Relaxed structures from a DFT study of an O vacancy near the interface of orthorhombic Hf0.5Zr0.5O2(100) on amorphous SiO2

They can include metastable forms and reference structures, such as a clean host or a free molecule. Learned potentials proposed many of the starting structures, and made any amorphous part.

A periodic cell (Hf25O173Si37Zr25), relaxed in r2SCAN:
260
Lattice="11.3069 0 0 0.0483 11.343 0 0 0 25.8547" pbc="T T T"
O 11.193 10.25 0.044
O 2.881 5.98 0.119
O 6.736 1.051 0.216
O 4.964 7.628 0.186
O 7.283 8.818 0.212
O 9.311 1.882 0.297
O 0.369 6.765 0.277
O 2.46 10.895 0.349
O 4.854 4.071 0.433
Zr 2.432 1.832 0.942
Zr 9.132 4.108 0.968
Hf 1.109 4.97 0.964
Hf 3.567 9.262 1.003
Zr 11.308 8.576 1.179
Zr 4.654 5.828 1.269
Zr 6.852 10.648 1.28
Hf 10.477 0.601 1.446
Hf 5.917 2.759 1.406
Hf 8.24 7.374 1.375
O 8.817 10.733 1.74
O 4.256 1.562 1.772
O 10.943 3.671 1.84
O 6.612 6.166 1.84
O 1.884 8.424 1.854
O 5.314 10.064 2.381
O 0.961 1.071 2.465
O 7.718 3.294 2.46
O 2.057 3.388 2.455
O 9.92 7.907 2.541
O 3.222 5.566 2.643
O 8.921 5.595 2.575
O 4.189 7.888 2.614
O 11.058 10.217 2.691
O 6.484 1 2.795
O 0.726 6.126 2.909
O 7.495 8.695 2.91
O 5.317 4.007 3.029
O 3.017 10.703 3.029
O 9.815 1.6 3.122
Zr 4.585 0.475 3.613
Zr 0.294 2.836 3.629
Zr 2.459 7.329 3.604
Zr 7.096 5.091 3.655
Zr 9.297 9.681 3.714
Hf 5.671 8.58 3.931
Hf 3.466 4.071 4.024
Hf 10.344 6.289 4.011
Hf 1.27 10.877 3.991
Hf 7.975 1.794 4.051
O 5.849 6.522 4.443
O 3.556 1.986 4.477
O 10.38 4.238 4.511
O 1.274 8.788 4.486
O 8.141 11.08 4.534
O 9.622 8.081 5.041
O 5.113 10.328 5.018
O 0.552 1.277 5.058
O 7.329 3.545 5.072
O 2.807 5.812 5.116
O 1.723 3.551 5.235
O 8.514 5.812 5.2
O 3.968 8.088 5.219
O 10.752 10.379 5.297
O 6.28 1.268 5.438
O 7.019 8.793 5.611
O 4.721 4.236 5.742
O 0.241 6.519 5.704
O 2.523 11.088 5.71
O 9.234 2.012 5.761
Zr 2.365 1.807 6.302
Zr 9.153 4.069 6.303
Zr 4.633 6.348 6.262
Zr 0.126 8.634 6.285
Zr 6.922 10.831 6.301
Hf 10.424 0.635 6.648
Hf 8.197 7.419 6.565
Hf 3.7 9.688 6.589
Hf 5.897 2.862 6.713
Hf 1.431 5.142 6.651
O 6.498 6.22 7.072
O 1.989 8.565 7.117
O 4.175 1.728 7.229
O 11.015 3.995 7.165
O 8.723 10.879 7.215
O 0.892 1.143 7.649
O 9.961 7.944 7.625
O 7.674 3.428 7.71
O 3.217 5.671 7.712
O 5.441 10.247 7.658
O 8.856 5.694 7.829
O 4.366 7.978 7.786
O 2.08 3.408 7.93
O 11.074 10.233 7.88
O 6.518 1.196 8.148
O 7.572 8.591 8.207
O 0.843 6.274 8.335
O 9.821 1.791 8.428
O 3.109 10.811 8.388
O 5.296 3.983 8.469
Zr 0.248 2.914 8.95
Zr 7.014 5.25 8.885
Zr 2.594 7.476 8.868
Zr 9.251 9.738 8.931
Zr 4.736 0.62 9.042
Hf 10.323 6.412 9.164
Hf 5.757 8.725 9.222
Hf 1.265 10.866 9.221
Hf 8.022 1.911 9.397
Hf 3.474 4.099 9.353
O 5.777 6.641 9.66
O 1.279 8.788 9.654
O 10.369 4.383 9.823
O 8.429 11.308 10.011
O 3.667 2.057 10.088
O 0.615 1.27 10.196
O 9.76 8.13 10.197
O 2.805 5.873 10.309
O 5.295 10.453 10.299
O 7.408 3.726 10.354
O 8.484 6.001 10.39
O 3.958 8.248 10.399
O 1.618 3.606 10.534
O 10.788 10.381 10.455
O 7.317 9.002 10.681
O 6.384 1.411 10.914
O 0.15 6.538 11.042
O 4.729 4.43 11.142
O 2.32 10.943 11.085
O 9.261 2.284 11.182
Zr 9.164 4.324 11.511
Zr 4.477 6.588 11.459
Zr 0.276 8.673 11.476
Zr 2.175 1.705 11.599
Hf 10.154 0.508 11.737
Hf 8.399 7.605 11.732
Zr 6.952 10.755 11.754
Hf 6.025 3.153 11.903
Hf 1.388 5.23 11.907
O 6.444 6.692 12.108
O 1.99 8.458 12.333
Hf 3.384 9.853 12.549
O 10.894 4.043 12.632
O 8.498 0.024 12.67
O 0.354 1.627 12.722
O 9.956 8.299 12.861
O 2.491 3.365 12.955
O 3.155 5.991 12.959
O 8.852 5.963 12.99
O 11.061 10.435 13.04
O 3.234 0.686 13.099
O 4.699 8.146 13.104
O 7.359 4.075 13.163
O 7.317 8.779 13.216
O 5.418 10.864 13.183
O 5.295 2.216 13.445
Si 6.201 7.659 13.447
Si 0.034 2.9 13.73
O 0.857 5.976 13.725
Si 4.66 0.819 13.895
Si 7.782 5.391 14.083
Si 10.396 9.354 14.05
Si 2.304 6.164 14.39
O 2.771 9.882 14.42
O 6.624 6.5 14.544
Si 2.08 3.419 14.569
O 10.197 2.31 14.721
O 0.334 8.704 14.843
O 9.214 9.637 15.128
O 2.608 4.806 15.237
O 2.559 7.434 15.337
Si 1.874 8.915 15.323
O 4.666 0.77 15.529
O 2.63 2.252 15.53
O 8.544 5.048 15.459
O 0.104 0.211 15.963
Si 10.609 1.605 16.134
Si 3.932 1.928 16.416
O 9.407 7.388 16.405
O 4.838 3.284 16.549
Si 9.133 8.974 16.623
Si 9.287 5.811 16.692
O 9.2 1.293 16.845
O 1.684 9.551 16.816
O 0.202 2.624 17.04
O 10.688 5.056 16.975
Si 0.423 10.496 17.187
O 7.318 3.087 17.316
O 7.684 9.174 17.383
O 10.355 9.644 17.46
Si 5.871 3.664 17.732
O 3.533 1.477 17.93
Si 8.463 2.176 17.976
Si 10.925 3.804 17.995
O 5.982 5.244 18.101
O 8.533 5.593 18.084
O 0.704 0.046 18.501
O 9.585 3.142 18.655
Si 6.979 8.927 18.856
O 7.784 1.122 18.975
Si 7.236 5.838 18.978
O 5.402 2.871 19.057
O 5.362 9.048 19.138
O 0.584 4.289 19.189
O 7.25 7.405 19.286
Si 4.16 1.895 19.376
O 1.133 6.884 19.61
O 7.681 9.958 19.875
Si 0.201 10.969 19.965
O 9.945 11.258 19.991
Si 8.316 0.056 20.062
O 4.708 0.591 20.138
O 0.49 9.396 20.05
Si 1.06 5.395 20.259
O 7.362 5.033 20.365
O 3.002 8.649 20.363
O 3.188 2.641 20.451
Si 1.448 8.206 20.51
Si 4.604 8.765 20.57
O 2.543 5.093 20.808
O 0.823 0.452 21.162
O 4.974 4.387 21.231
O 5.161 7.433 21.315
Si 3.46 3.932 21.424
O 7.958 0.671 21.483
O 0.127 5.457 21.595
Si 4.612 0.158 21.702
Si 6.505 4.577 21.655
O 4.953 9.924 21.653
O 0.979 7.892 22.032
O 7.13 3.182 22.161
O 3.161 0.416 22.296
Si 7.153 1.606 22.483
Si 1.6 0.651 22.551
O 5.654 1.012 22.601
O 6.488 5.738 22.792
Si 0.418 6.554 22.772
Si 5.457 6.996 22.852
O 3.244 3.727 23.021
O 1.317 2.124 23.162
O 4.086 6.647 23.617
O 10.383 6.694 23.656
O 6.173 8.196 23.702
O 1.191 10.904 23.672
O 8.023 1.449 23.836
O 1.607 6.181 23.791
Si 2.441 2.846 24.125
Si 2.813 6.907 24.617
O 3.275 1.726 24.924
O 2.665 8.44 25.118
Si 5.9 8.658 25.211
Si 7.911 1.91 25.342
Si 10.203 6.412 25.256
Si 1.137 11.083 25.261
O 1.848 3.567 25.503
O 10.699 4.774 25.542
O 5.228 10.082 25.602
O 7.418 3.408 25.705
O 0.595 1.206 25.794
O 8.651 5.872 25.805
O 9.702 7.959 25.839

A periodic cell (Hf25O173Si37Zr25, charge +1, net moment 1 μB), relaxed in r2SCAN:
260
Lattice="11.3069 0 0 0.0483 11.343 0 0 0 25.8547" pbc="T T T"
O 11.177 10.266 0.023
O 2.866 5.993 0.129
O 6.741 1.054 0.169
O 4.945 7.641 0.182
O 7.267 8.824 0.216
O 9.312 1.886 0.288
O 0.345 6.765 0.282
O 2.445 10.903 0.34
O 4.862 4.086 0.408
Zr 2.428 1.831 0.93
Zr 9.123 4.107 0.939
Hf 1.093 4.967 0.935
Hf 3.554 9.273 0.996
Zr 11.3 8.59 1.154
Zr 4.646 5.835 1.254
Zr 6.842 10.665 1.251
Hf 10.472 0.604 1.423
Hf 5.917 2.761 1.362
Hf 8.235 7.38 1.365
O 8.807 10.732 1.727
O 4.258 1.568 1.756
O 10.932 3.672 1.82
O 6.601 6.177 1.832
O 1.867 8.43 1.854
O 0.95 1.073 2.443
O 7.705 3.3 2.429
O 5.318 10.067 2.368
O 2.047 3.391 2.451
O 9.921 7.909 2.528
O 3.231 5.568 2.644
O 8.912 5.595 2.563
O 4.176 7.895 2.604
O 11.05 10.218 2.67
O 6.488 1.002 2.764
O 0.724 6.114 2.907
O 7.495 8.682 2.917
O 5.309 3.997 3.012
O 3.015 10.709 3.004
O 9.803 1.606 3.106
Zr 4.588 0.483 3.586
Zr 0.283 2.839 3.605
Zr 7.08 5.093 3.629
Zr 2.445 7.321 3.582
Zr 9.285 9.683 3.686
Hf 5.661 8.577 3.907
Hf 7.965 1.801 4.018
Hf 3.457 4.064 4.007
Hf 10.333 6.287 3.987
Hf 1.265 10.875 3.957
O 5.835 6.52 4.435
O 3.538 1.978 4.459
O 10.37 4.237 4.502
O 1.266 8.786 4.477
O 8.133 11.088 4.523
O 0.537 1.27 5.016
O 9.61 8.079 5.027
O 5.101 10.324 4.997
O 7.319 3.545 5.053
O 2.787 5.805 5.111
O 1.716 3.541 5.249
O 8.498 5.813 5.186
O 3.952 8.082 5.203
O 10.732 10.375 5.267
O 6.251 1.274 5.409
O 7.005 8.797 5.607
O 9.214 2.018 5.746
O 4.713 4.238 5.728
O 0.222 6.512 5.702
O 2.512 11.084 5.686
Zr 4.61 6.344 6.239
Zr 0.112 8.626 6.249
Zr 2.346 1.789 6.276
Zr 9.137 4.074 6.275
Zr 6.904 10.837 6.264
Hf 8.181 7.418 6.54
Hf 10.402 0.63 6.591
Hf 1.41 5.134 6.644
Hf 3.69 9.678 6.554
Hf 5.881 2.868 6.685
O 6.481 6.221 7.059
O 1.968 8.581 7.112
O 4.156 1.745 7.215
O 10.994 3.982 7.156
O 8.696 10.889 7.213
O 0.854 1.131 7.576
O 9.939 7.952 7.618
O 5.428 10.244 7.634
O 7.653 3.43 7.699
O 3.195 5.662 7.702
O 8.848 5.694 7.818
O 4.346 7.975 7.77
O 11.048 10.22 7.83
O 2.033 3.409 8
O 6.509 1.188 8.127
O 7.558 8.582 8.209
O 0.817 6.276 8.332
O 3.102 10.82 8.35
O 9.802 1.792 8.424
O 5.272 3.983 8.465
Zr 2.572 7.468 8.847
Zr 0.192 2.915 8.938
Zr 6.991 5.255 8.85
Zr 9.239 9.735 8.887
Zr 4.722 0.617 8.993
Hf 10.299 6.434 9.147
Hf 1.246 10.832 9.125
Hf 5.736 8.728 9.194
Hf 7.989 1.923 9.374
Hf 3.457 4.099 9.366
O 5.746 6.636 9.646
O 1.248 8.773 9.641
O 10.383 4.409 9.831
O 8.438 11.316 10.049
O 0.71 1.26 10.059
O 3.668 2.034 10.085
O 9.732 8.151 10.2
O 7.38 3.736 10.336
O 2.771 5.878 10.295
O 5.272 10.462 10.27
O 8.457 6.016 10.368
O 3.936 8.259 10.389
O 10.784 10.402 10.393
O 1.683 3.586 10.746
O 7.269 9.001 10.685
O 6.375 1.417 10.913
O 2.31 10.899 11.041
O 4.7 4.412 11.147
O 0.112 6.574 11.066
O 9.242 2.301 11.151
Zr 4.473 6.591 11.415
Zr 2.171 1.593 11.501
Zr 9.106 4.352 11.48
Zr 0.241 8.717 11.46
Hf 9.982 0.455 11.665
Hf 8.37 7.614 11.728
Zr 6.874 10.746 11.75
Hf 6.009 3.151 11.903
Hf 1.327 5.307 11.941
O 6.424 6.684 12.099
O 1.954 8.428 12.33
O 0.261 1.557 12.508
Hf 3.352 9.819 12.526
O 10.856 4.102 12.578
O 8.395 0.041 12.707
O 3.168 5.931 12.909
O 9.94 8.267 12.863
O 8.816 5.951 12.973
O 10.972 10.424 12.993
O 3.127 0.726 13.097
O 4.668 8.128 13.091
O 7.347 4.052 13.174
O 7.273 8.78 13.215
O 5.325 10.9 13.152
O 5.145 2.265 13.406
Si 0.148 2.866 13.418
Si 6.174 7.642 13.444
O 1.744 3.307 13.561
O 0.947 5.943 13.848
Si 4.559 0.849 13.88
Si 10.371 9.333 14.046
Si 7.769 5.378 14.093
Si 2.44 6.217 14.381
O 2.74 9.941 14.382
O 6.602 6.484 14.537
O 10.685 2.472 14.748
O 0.344 8.728 14.818
O 9.204 9.592 15.139
Si 2.014 3.705 15.223
O 3.004 4.974 15.29
O 2.644 7.522 15.279
Si 1.879 8.955 15.302
O 4.609 0.782 15.506
O 8.543 5.054 15.465
O 2.629 2.338 15.783
O 0.186 0.211 15.973
Si 10.799 1.654 16.149
O 9.459 7.356 16.441
Si 3.989 1.898 16.521
O 9.282 1.455 16.632
O 4.889 3.248 16.642
Si 9.151 8.94 16.644
Si 9.301 5.777 16.719
O 1.702 9.538 16.813
O 10.679 4.972 16.996
O 0.309 2.577 17.207
Si 0.448 10.485 17.201
O 7.365 3.085 17.309
O 7.714 9.132 17.419
O 10.369 9.653 17.454
Si 5.939 3.639 17.806
Si 8.523 2.141 17.883
O 3.674 1.375 18.022
Si 10.93 3.771 18.073
O 8.559 5.57 18.12
O 6.022 5.215 18.185
O 0.712 0.035 18.511
O 9.594 3.068 18.687
O 7.903 0.95 18.756
Si 7.018 8.903 18.904
Si 7.282 5.819 19.047
O 5.533 2.811 19.13
O 5.403 9.037 19.173
O 0.566 4.291 19.255
O 7.294 7.386 19.345
Si 4.28 1.849 19.46
O 1.163 6.875 19.635
O 7.73 9.935 19.917
Si 8.355 0.048 20.015
Si 0.237 10.961 19.987
O 0.515 9.386 20.054
O 9.985 11.252 20.082
O 4.825 0.563 20.241
Si 1.068 5.397 20.305
O 7.427 5.022 20.438
O 3.026 8.649 20.366
O 3.277 2.623 20.481
Si 1.477 8.203 20.525
Si 4.626 8.744 20.593
O 2.542 5.064 20.843
O 0.914 0.452 21.143
O 4.999 4.443 21.212
O 7.91 0.825 21.328
O 5.169 7.399 21.321
Si 3.505 3.934 21.44
O 0.121 5.475 21.623
Si 6.517 4.591 21.703
O 4.967 9.87 21.712
Si 4.673 0.108 21.792
O 1.01 7.901 22.05
O 7.068 3.191 22.263
O 3.215 0.404 22.351
Si 7.172 1.607 22.49
Si 1.65 0.655 22.551
O 5.725 0.921 22.713
O 6.488 5.745 22.845
Si 0.416 6.575 22.788
Si 5.453 6.996 22.868
O 3.316 3.728 23.041
O 1.369 2.135 23.145
O 4.072 6.664 23.626
O 10.375 6.73 23.656
O 6.169 8.203 23.706
O 1.192 10.915 23.657
O 8.107 1.417 23.8
O 1.592 6.179 23.814
Si 2.481 2.854 24.122
Si 2.8 6.918 24.623
O 3.298 1.732 24.936
O 2.637 8.45 25.126
Si 10.188 6.422 25.246
Si 5.887 8.667 25.208
Si 1.127 11.094 25.243
Si 7.931 1.902 25.298
O 1.859 3.571 25.492
O 10.688 4.778 25.515
O 5.213 10.092 25.594
O 7.428 3.4 25.656
O 0.591 1.22 25.775
O 8.641 5.879 25.797
O 9.687 7.972 25.83

A periodic cell (Hf25O173Si37Zr25, charge +2), relaxed in r2SCAN:
260
Lattice="11.3069 0 0 0.0483 11.343 0 0 0 25.8547" pbc="T T T"
O 11.141 10.285 0.017
O 2.851 6.007 0.14
O 6.703 1.073 0.154
O 4.919 7.664 0.225
O 9.278 1.875 0.264
O 0.306 6.769 0.304
O 7.237 8.843 0.255
O 2.405 10.909 0.349
O 4.862 4.111 0.386
Zr 2.404 1.827 0.934
Zr 9.092 4.107 0.904
Hf 1.071 4.961 0.891
Hf 3.523 9.29 1.014
Zr 11.266 8.607 1.149
Zr 6.802 10.695 1.247
Hf 5.896 2.77 1.332
Zr 4.623 5.838 1.255
Hf 10.441 0.611 1.406
Hf 8.211 7.395 1.375
O 8.77 10.736 1.736
O 4.238 1.594 1.773
O 10.897 3.686 1.802
O 6.569 6.202 1.845
O 1.833 8.437 1.857
O 0.908 1.091 2.442
O 7.669 3.319 2.408
O 2.012 3.408 2.438
O 5.303 10.081 2.391
O 9.894 7.927 2.536
O 3.195 5.585 2.635
O 8.874 5.607 2.574
O 4.13 7.928 2.668
O 11.021 10.231 2.664
O 6.464 1.02 2.751
O 0.685 6.125 2.927
O 5.276 4.026 2.997
O 7.469 8.662 2.971
O 2.987 10.737 2.995
O 9.764 1.621 3.096
Zr 4.568 0.5 3.587
Zr 0.238 2.859 3.582
Zr 7.042 5.115 3.616
Zr 2.381 7.32 3.577
Zr 9.242 9.706 3.678
Hf 5.631 8.586 3.936
Hf 1.237 10.893 3.944
Hf 7.932 1.818 3.996
Hf 3.418 4.079 3.977
Hf 10.283 6.307 3.981
O 3.491 1.994 4.448
O 10.314 4.254 4.501
O 5.814 6.527 4.471
O 1.237 8.808 4.482
O 8.087 11.108 4.528
O 0.497 1.286 5.007
O 9.559 8.101 5.044
O 5.055 10.335 5.01
O 7.285 3.567 5.051
O 2.749 5.811 5.094
O 1.664 3.56 5.218
O 8.447 5.848 5.236
O 10.687 10.397 5.248
O 3.963 8.071 5.312
O 6.194 1.304 5.381
O 9.16 2.042 5.745
O 4.689 4.264 5.718
O 0.174 6.54 5.7
O 6.962 8.824 5.678
O 2.478 11.09 5.688
Zr 2.305 1.806 6.241
Zr 0.048 8.651 6.22
Zr 9.094 4.098 6.271
Zr 4.581 6.32 6.253
Zr 6.848 10.874 6.271
Hf 10.349 0.648 6.563
Hf 1.357 5.142 6.595
Hf 8.123 7.452 6.578
Hf 3.649 9.683 6.585
Hf 5.876 2.896 6.656
O 10.942 4.004 7.143
O 1.903 8.567 7.091
O 4.132 1.808 7.175
O 6.412 6.308 7.152
O 8.651 10.888 7.207
O 0.794 1.164 7.56
O 9.873 7.998 7.65
O 5.385 10.255 7.634
O 7.621 3.477 7.721
O 3.125 5.677 7.663
O 11.017 10.24 7.808
O 2.006 3.42 7.929
O 8.786 5.731 7.88
O 4.213 8.055 8.027
O 6.486 1.224 8.091
O 0.726 6.29 8.322
O 3.038 10.879 8.309
O 9.751 1.81 8.409
O 7.496 8.607 8.382
O 5.267 4.042 8.462
Zr 2.386 7.455 8.803
Zr 4.664 0.644 8.897
Zr 0.16 2.937 8.891
Zr 6.955 5.298 8.911
Zr 9.22 9.78 8.891
Hf 1.19 10.906 9.089
Hf 10.19 6.516 9.192
Hf 3.447 4.102 9.287
Hf 7.954 1.963 9.363
Hf 5.701 8.73 9.357
O 1.233 8.845 9.649
O 5.691 6.646 9.807
O 10.438 4.475 9.873
O 3.614 2.046 9.995
O 8.336 11.323 10.047
O 0.677 1.313 10.054
O 2.807 5.909 10.237
O 5.256 10.564 10.227
O 9.603 8.219 10.267
O 7.377 3.778 10.38
O 10.731 10.486 10.371
O 8.445 6.038 10.461
O 1.651 3.614 10.556
O 6.358 1.53 10.93
O 0.092 6.657 11.037
O 4.166 8.38 11.022
O 7.08 8.968 11.045
O 2.291 10.979 10.961
O 9.281 2.312 11.093
O 4.588 4.31 11.217
Zr 2.183 1.639 11.445
Zr 0.116 8.796 11.448
Zr 9.142 4.338 11.496
Zr 4.462 6.455 11.573
Hf 9.952 0.491 11.709
Hf 1.274 5.262 11.662
Zr 6.805 10.907 11.704
Hf 6.062 3.205 12.014
Hf 8.243 7.548 11.958
O 6.387 6.21 12.296
O 1.81 8.603 12.306
Hf 3.294 9.862 12.358
O 0.254 1.604 12.525
O 11.006 4.196 12.631
O 8.35 0.05 12.72
O 2.649 6.169 12.769
O 9.918 8.225 12.923
O 3.121 0.708 13.037
O 8.895 5.807 13.046
O 10.918 10.413 12.987
O 7.71 3.708 13.236
O 5.303 10.819 13.151
O 1.988 3.289 13.255
O 5.207 2.155 13.408
Si 0.348 2.929 13.41
O 7.192 8.131 13.648
Si 6.207 6.895 13.821
O 4.595 7.125 13.769
Si 4.525 0.769 13.885
Si 10.43 9.294 14.083
Si 8.112 4.984 14.24
O 2.923 9.792 14.316
Si 3.09 6.24 14.404
O 4.02 4.798 14.477
Si 2.666 3.916 14.703
O 6.786 5.751 14.809
O 0.454 8.711 14.778
O 11.16 2.686 14.87
O 1.745 5.211 14.928
O 9.27 9.553 15.166
Si 2.006 8.904 15.291
O 2.707 7.448 15.402
O 4.46 0.791 15.507
O 9.078 4.832 15.507
O 2.722 2.66 15.672
O 0.344 0.271 15.979
Si 11.081 1.764 16.207
O 9.51 1.656 16.539
Si 3.967 2.001 16.493
O 9.6 7.299 16.455
O 5.034 3.211 16.645
Si 9.257 8.882 16.666
Si 9.556 5.722 16.81
O 1.806 9.567 16.768
Si 0.548 10.497 17.181
O 0.562 2.599 17.338
O 10.944 5.052 17.28
O 7.488 3.041 17.389
O 7.825 9.065 17.438
O 10.48 9.643 17.42
Si 8.729 2.15 17.867
Si 6.044 3.558 17.863
O 3.527 1.537 17.977
O 8.614 5.514 18.079
Si 11.154 3.747 18.229
O 6.1 5.128 18.275
O 0.743 0.038 18.511
O 8.206 0.845 18.639
O 9.765 3.054 18.741
Si 7.117 8.858 18.917
O 5.569 2.674 19.13
Si 7.387 5.774 19.068
O 5.497 8.965 19.162
Si 4.208 1.852 19.433
O 7.412 7.345 19.363
O 0.769 4.163 19.461
O 1.267 6.816 19.678
O 7.79 9.935 19.912
Si 8.486 0.016 19.993
O 0.652 9.346 19.988
Si 0.339 10.914 19.995
O 4.601 0.469 20.136
O 10.09 11.134 20.227
Si 1.193 5.372 20.418
O 3.123 8.609 20.395
O 3.315 2.668 20.519
O 7.554 5.022 20.485
Si 1.573 8.167 20.532
Si 4.723 8.712 20.589
O 2.666 5.129 21.012
O 1.058 0.417 21.116
O 7.975 0.912 21.211
O 5.124 4.392 21.227
O 5.25 7.377 21.347
Si 3.619 3.943 21.502
Si 4.679 0.087 21.714
Si 6.629 4.601 21.743
O 0.174 5.478 21.678
O 5.093 9.87 21.668
O 1.052 7.919 22.056
O 7.211 3.224 22.326
O 3.284 0.31 22.446
Si 7.229 1.623 22.414
O 5.745 1.002 22.513
Si 1.722 0.627 22.555
Si 0.434 6.613 22.808
O 6.538 5.746 22.893
Si 5.491 6.987 22.899
O 1.465 2.124 23.127
O 3.446 3.705 23.102
O 4.096 6.668 23.65
O 10.381 6.779 23.662
O 6.177 8.205 23.748
O 1.173 10.923 23.655
O 8.072 1.326 23.777
O 1.593 6.207 23.849
Si 2.546 2.842 24.131
Si 2.816 6.936 24.632
O 3.329 1.724 24.985
O 2.64 8.467 25.139
Si 10.165 6.441 25.241
Si 5.863 8.679 25.236
Si 1.097 11.106 25.236
Si 7.904 1.888 25.252
O 1.866 3.567 25.478
O 10.662 4.785 25.485
O 7.42 3.396 25.608
O 5.189 10.107 25.614
O 0.568 1.234 25.77
O 8.62 5.895 25.805
O 9.656 7.988 25.834
